Relaxed crystal structures

GdCu6O8Cl (Fm-3m), relaxed in r2SCAN:
{"group": "Fm-3m", "cell": {"a": 9.216}, "sites": [["Gd", "4a", 0, 0, 0], ["Cu", "24d", 0, 0.25, 0.25], ["Cl", "4b", 0.5, 0.5, 0.5], ["O", "32f", 0.1455, 0.1455, 0.1455]]}

Cu3(PO4)2 (P-1), relaxed in r2SCAN:
{"group": "P-1", "cell": {"a": 4.844, "b": 5.361, "c": 6.176, "alpha": 72.96, "beta": 87.23, "gamma": 68.59}, "sites": [["Cu", "1a", 0, 0, 0], ["Cu", "2i", 0.2727, 0.2189, 0.3183], ["P", "2i", 0.359, 0.3444, 0.7802], ["O", "2i", 0.8459, 0.3605, 0.3426], ["O", "2i", 0.3318, 0.661, 0.1681], ["O", "2i", 0.2275, 0.2242, 0.0063], ["O", "2i", 0.3759, 0.1412, 0.6376]]}

Cu3(AsO4)2 (P-1), relaxed in r2SCAN:
{"group": "P-1", "cell": {"a": 5.039, "b": 5.5, "c": 6.345, "alpha": 71.34, "beta": 86.71, "gamma": 68.28}, "sites": [["Cu", "1a", 0, 0, 0], ["Cu", "2i", 0.2622, 0.1998, 0.3286], ["As", "2i", 0.3616, 0.346, 0.7824], ["O", "2i", 0.8576, 0.3364, 0.3607], ["O", "2i", 0.315, 0.6552, 0.1609], ["O", "2i", 0.2158, 0.2126, 0.0234], ["O", "2i", 0.3791, 0.1234, 0.6377]]}

CuCl2 (C2/m), relaxed in r2SCAN:
{"group": "C2/m", "cell": {"a": 6.973, "b": 3.295, "c": 6.987, "beta": 121.27}, "sites": [["Cu", "2a", 0, 0, 0], ["Cl", "4i", 0.5053, 0, 0.2273]]}
